Relaxed structures: Fm-3m TiN(100) on Fm-3m KI(100)

5 cells of TiN(100) on 2 of KI(100), with [031] along [001]; the film is strained by +4.8% and +4.8% in the plane and −1.8% along its normal. The learned potential PET-MAD placed the film on the substrate, for up to three pairs of terminations. DFT then relaxed up to 6 Å on each side of the interface, with the rest of the substrate held and the rest of the film rigid, and the same atoms of each slab alone.

The interface (12 I, 12 K, 30 N and 30 Ti atoms), relaxed in r2SCAN+rVV10:
84
Lattice="4.9589 4.9589 0 -4.9589 4.9589 0 0 0 44.8" pbc="T T F"
I 0.001 0.001 6.894
K -2.477 2.482 6.928
K 2.482 2.482 6.928
I 0.001 4.96 6.894
I 2.476 2.48 10.416
K -4.947 4.968 10.4
K 0.012 4.968 10.4
I 2.476 7.439 10.416
I 0 0 13.914
K -2.479 2.479 13.914
K 2.479 2.479 13.914
I 0 4.959 13.914
K 0 0 17.42
I -2.479 2.479 17.42
I 2.479 2.479 17.42
K 0 4.959 17.42
K 2.412 2.491 20.895
I -0.054 4.984 20.907
K 2.504 7.385 20.896
I 0.011 9.852 20.905
I 2.291 2.531 24.358
K -0.031 5.058 24.394
I 2.589 7.304 24.359
K -0.046 9.735 24.388
N -0.065 2.427 27.532
N 3.933 4.405 27.491
N 0.894 5.408 27.489
N -3.048 3.449 27.565
Ti 1.913 3.389 27.612
N -2.043 6.365 27.566
Ti 2.914 6.425 27.612
Ti -1.081 4.412 27.694
Ti -4.01 5.401 27.696
Ti -0.068 7.386 27.672
Ti -0.066 2.427 29.632
Ti -3.047 3.39 29.65
N 1.915 3.419 29.586
N -1.058 4.412 29.616
Ti 3.876 4.436 29.615
N -4.034 5.401 29.617
Ti 0.95 5.378 29.613
N 2.911 6.395 29.586
N -0.067 7.386 29.605
Ti -2.045 6.422 29.65
N -0.067 2.427 31.711
N -3.043 3.418 31.717
Ti 1.927 3.429 31.673
Ti -1.052 4.393 31.691
N 3.901 4.411 31.702
Ti -4.039 5.421 31.691
N 0.925 5.402 31.702
N -2.049 6.395 31.717
Ti 2.898 6.385 31.673
Ti -0.067 7.385 31.686
Ti -0.069 2.428 33.774
Ti -3.044 3.42 33.774
N 1.919 3.418 33.756
N -1.056 4.41 33.756
Ti 3.898 4.411 33.774
N -4.031 5.402 33.756
Ti 0.923 5.403 33.774
Ti -2.052 6.395 33.774
N 2.911 6.393 33.756
N -0.064 7.385 33.756
Ti 1.917 3.418 35.831
Ti -1.058 4.41 35.831
Ti -4.033 5.402 35.831
Ti 2.909 6.394 35.831
Ti -0.066 7.385 35.831
N -0.065 2.426 35.85
N -3.04 3.418 35.85
N 3.902 4.41 35.85
N 0.927 5.401 35.85
N -2.048 6.393 35.85
Ti -0.065 2.426 37.788
Ti -3.04 3.418 37.788
Ti 3.902 4.409 37.788
Ti 0.927 5.401 37.788
Ti -2.049 6.393 37.788
N 1.92 3.419 37.93
N -1.055 4.411 37.93
N -4.03 5.403 37.93
N 2.912 6.394 37.93
N -0.063 7.386 37.93

The strained slab of Fm-3m TiN(100) alone (30 N and 30 Ti atoms), relaxed in r2SCAN+rVV10:
60
Lattice="4.9589 4.9589 0 -4.9589 4.9589 0 0 0 24" pbc="T T F"
N -0.065 2.427 6.791
N -3.041 3.419 6.791
N 3.902 4.41 6.791
N 0.926 5.402 6.791
N -2.049 6.394 6.791
Ti 1.918 3.418 6.933
Ti -1.057 4.41 6.933
Ti -4.033 5.402 6.933
Ti 2.91 6.393 6.933
Ti -0.066 7.385 6.933
Ti -0.066 2.427 8.908
Ti -3.041 3.419 8.908
N 1.918 3.418 8.871
N -1.057 4.41 8.871
Ti 3.901 4.41 8.908
N -4.033 5.402 8.871
Ti 0.926 5.402 8.908
Ti -2.049 6.394 8.908
N 2.91 6.394 8.871
N -0.066 7.386 8.871
N -0.066 2.427 10.983
N -3.041 3.419 10.983
Ti 1.918 3.419 10.953
Ti -1.057 4.411 10.953
N 3.901 4.41 10.983
Ti -4.033 5.403 10.953
N 0.926 5.402 10.983
N -2.049 6.394 10.983
Ti 2.91 6.394 10.953
Ti -0.066 7.386 10.953
Ti -0.068 2.428 13.045
Ti -3.043 3.42 13.045
N 1.921 3.419 13.027
N -1.055 4.41 13.027
Ti 3.899 4.412 13.045
N -4.03 5.402 13.027
Ti 0.924 5.404 13.045
Ti -2.051 6.395 13.045
N 2.912 6.394 13.027
N -0.063 7.386 13.027
N -0.063 2.426 15.121
N -3.039 3.418 15.121
Ti 1.919 3.419 15.101
Ti -1.057 4.41 15.101
N 3.904 4.41 15.121
Ti -4.032 5.402 15.101
N 0.928 5.402 15.121
N -2.047 6.393 15.121
Ti 2.91 6.394 15.101
Ti -0.065 7.386 15.101
Ti -0.064 2.426 17.059
Ti -3.039 3.418 17.059
Ti 3.903 4.41 17.059
Ti 0.928 5.402 17.059
Ti -2.047 6.393 17.059
N 1.921 3.42 17.201
N -1.054 4.411 17.201
N -4.029 5.403 17.201
N 2.913 6.395 17.201
N -0.062 7.387 17.201
